Relaxed structures from a DFT study of the etch step HF(g) → F (on 2 In) + H (on 1 O) (HF splitting its H-F bond, starting over In and O) on bare bixbyite In2O3(111)

They can include metastable forms, forms that only their symmetry keeps from distorting, and reference structures, such as a clean host or a free molecule. Many lattices were held, and may come from another functional. Learned potentials proposed many of the starting structures, and made any amorphous part.

A slab (1 F, 1 H, 48 In and 72 O atoms), relaxed in r2SCAN+rVV10 with the first 40 atoms held:
122
Lattice="14.3236 0 0 -7.1618 12.4046 0 0 0 22.5" pbc="T T F"
O -0.072 6.263 6
O 1.769 9.211 6
O -1.705 9.331 6
O 3.417 6.011 6.369
O -3.668 6.436 6.37
O 0.243 12.359 6.369
O 10.505 0.03 6.508
O 8.788 2.981 6.468
O 1.933 3.287 6.508
O 5.347 3.3 6.468
O 7.343 6.12 6.468
O 9.039 9.083 6.508
In -0.003 8.268 6.784
In 6.966 1.944 6.857
In 9.152 5.06 6.857
In 5.36 5.396 6.857
In -1.804 5.543 6.966
In 3.259 8.071 6.965
In -1.463 11.191 6.966
In 10.611 2.016 7.104
In 3.6 2.203 7.105
In 1.517 5.307 7.093
In 7.267 8.181 7.105
In -3.327 8.433 7.094
In 1.802 11.065 7.093
In 0.326 2.225 7.333
In -5.4 11.005 7.333
In 5.066 11.575 7.333
O 1.904 0.682 7.372
O 12.775 1.308 7.37
O 6.798 10.41 7.373
O 5.116 0.781 7.595
O 11.085 4.04 7.595
O 5.277 7.579 7.595
O -0.346 4.232 7.854
O 3.665 9.989 7.854
O -3.326 10.585 7.854
O 1.596 7.308 8.069
O -1.633 7.364 8.07
O 0.03 10.133 8.069
O 7.222 2.198 8.962
O 5.472 5.05 8.961
O 8.803 5.163 8.964
O 10.505 1.807 9.233
O 3.467 2.383 9.243
O 7.5 8.202 9.239
O 1.93 4.868 9.359
O -3.892 8.3 9.396
O 1.977 11.647 9.373
O 0.295 1.972 9.467
O -5.595 11.169 9.49
O 5.283 11.679 9.48
In 10.5 3.999 9.75
In 5.342 1.292 9.767
In 12.57 1.354 9.812
In 5.608 7.126 9.77
In 6.861 10.213 9.822
In 2.026 0.86 9.916
In -0.01 4.137 9.96
In 7.163 4.135 9.993
In -3.579 10.345 10
In 3.576 10.331 9.978
In 1.727 6.912 10.14
In 0.298 10.456 10.124
In 8.709 1.141 10.202
In 3.802 4.294 10.174
In 8.988 6.989 10.218
In -2.005 7.419 10.156
O 12.346 3.392 10.545
O 1.873 9.016 10.48
O -1.566 9.526 10.518
O 3.884 -0.001 10.644
O -0.304 6.229 10.577
O 5.19 9.038 10.594
O 6.818 0.061 10.73
O 10.856 5.883 10.738
O 3.812 6.474 10.712
O 5.535 3.1 11.005
O 8.867 3.216 11.009
O 7.117 6.077 11.013
O 12.752 0.98 11.901
O 7.15 10.515 11.88
O 1.597 1.024 12.003
O 0.26 3.845 12.031
O -3.835 10.11 12.132
O 3.509 10.688 12.108
O 3.289 4.241 12.279
O 9.045 0.692 12.369
O 9.224 7.494 12.387
O 1.587 6.988 12.491
In 2.092 9.108 12.626
O 0.361 10.276 12.624
In -1.635 2.995 12.744
O -1.844 7.562 12.668
In -1.766 9.65 12.667
In -0.159 5.886 12.799
In 7.051 0.083 12.867
In 10.78 6.103 12.874
In 3.678 6.248 12.873
In 5.362 9.583 12.873
In -3.841 12.303 12.916
In 11.059 0.185 13.003
In 8.647 9.478 13.022
In 1.827 2.934 13.131
In 8.95 2.884 13.116
In 5.175 3.226 13.109
In 7.371 6.322 13.123
In 7.172 12.351 13.088
O 6.977 2.148 13.519
O -1.919 4.95 13.481
O 9.009 4.978 13.51
O 5.535 5.301 13.513
O 3.813 8.245 13.478
O -1.893 11.605 13.478
O 10.897 2.24 13.621
O 6.935 8.32 13.626
O 3.636 1.905 13.694
O -5.469 11.365 13.983
O 5.416 11.469 13.96
O -0.012 1.985 14.095
F 1.267 4.768 14.255
H -0.133 2.032 15.052

A slab (1 F, 1 H, 48 In and 72 O atoms), relaxed in r2SCAN+rVV10 with the first 40 atoms held:
122
Lattice="14.3236 0 0 -7.1618 12.4046 0 0 0 22.5" pbc="T T F"
O -0.072 6.263 6
O 1.769 9.211 6
O -1.705 9.331 6
O 3.417 6.011 6.369
O -3.668 6.436 6.37
O 0.243 12.359 6.369
O 10.505 0.03 6.508
O 8.788 2.981 6.468
O 1.933 3.287 6.508
O 5.347 3.3 6.468
O 7.343 6.12 6.468
O 9.039 9.083 6.508
In -0.003 8.268 6.784
In 6.966 1.944 6.857
In 9.152 5.06 6.857
In 5.36 5.396 6.857
In -1.804 5.543 6.966
In 3.259 8.071 6.965
In -1.463 11.191 6.966
In 10.611 2.016 7.104
In 3.6 2.203 7.105
In 1.517 5.307 7.093
In 7.267 8.181 7.105
In -3.327 8.433 7.094
In 1.802 11.065 7.093
In 0.326 2.225 7.333
In -5.4 11.005 7.333
In 5.066 11.575 7.333
O 1.904 0.682 7.372
O 12.775 1.308 7.37
O 6.798 10.41 7.373
O 5.116 0.781 7.595
O 11.085 4.04 7.595
O 5.277 7.579 7.595
O -0.346 4.232 7.854
O 3.665 9.989 7.854
O -3.326 10.585 7.854
O 1.596 7.308 8.069
O -1.633 7.364 8.07
O 0.03 10.133 8.069
O 7.201 2.225 8.954
O 5.445 5.051 8.964
O 8.803 5.19 8.951
O 10.525 1.827 9.233
O 3.478 2.381 9.241
O 7.484 8.214 9.242
O 1.983 11.642 9.344
O 1.924 4.86 9.389
O -3.92 8.303 9.373
O 0.278 1.966 9.492
O -5.603 11.14 9.486
O 5.284 11.677 9.482
In 2.05 0.834 9.826
In 5.365 1.27 9.793
In 10.531 4.002 9.763
In 5.595 7.115 9.752
In 6.851 10.221 9.824
In 12.55 1.333 9.922
In -0.011 4.119 9.997
In 7.156 4.159 9.985
In -3.576 10.337 9.984
In 3.57 10.357 9.986
In 8.689 1.169 10.123
In 1.739 6.917 10.13
In -2.043 7.444 10.124
In 0.303 10.467 10.135
In 3.788 4.27 10.214
In 8.971 6.987 10.202
O -0.311 6.273 10.503
O 1.912 9 10.509
O -1.58 9.524 10.484
O -1.947 3.371 10.647
O 5.177 9.022 10.574
O -3.261 12.374 10.595
O 10.861 5.892 10.731
O 3.802 6.451 10.74
O 6.835 0.053 10.755
O 5.514 3.119 11.01
O 8.865 3.316 10.98
O 7.089 6.097 11.009
O 1.652 0.927 11.885
O 7.067 10.561 11.919
O 12.624 0.866 12.008
O 9.084 0.83 12.137
O 0.327 4.019 12.13
O -3.839 10.108 12.123
O 3.584 10.677 12.15
O 3.239 4.209 12.378
O 9.195 7.511 12.364
O 0.369 10.221 12.507
In -0.331 6.035 12.647
O 1.547 6.957 12.62
O -1.907 7.591 12.616
In -1.75 9.681 12.63
In 2.104 9.114 12.67
In 5.352 9.501 12.776
In -1.571 2.936 12.921
In 10.725 6.086 12.867
In 3.695 6.225 12.872
In -3.779 12.25 12.881
In 7.275 0.011 12.992
In 1.802 2.736 13.021
In 8.626 9.498 13.004
In 0.037 0.04 13.087
In 10.828 0.18 13.137
In 8.957 2.903 13.076
In 5.207 3.168 13.122
In 7.353 6.319 13.116
O 7.019 2.129 13.518
O -1.945 4.975 13.48
O 8.983 4.998 13.523
O 5.535 5.273 13.511
O 3.82 8.215 13.489
O -1.808 11.602 13.454
O 3.662 1.834 13.637
O 6.917 8.325 13.622
O 10.866 2.255 13.7
O 0.055 1.985 13.982
O -5.479 11.368 13.958
O 5.389 11.422 14.113
F 1.905 11.9 14.327
H 5.44 11.319 15.072
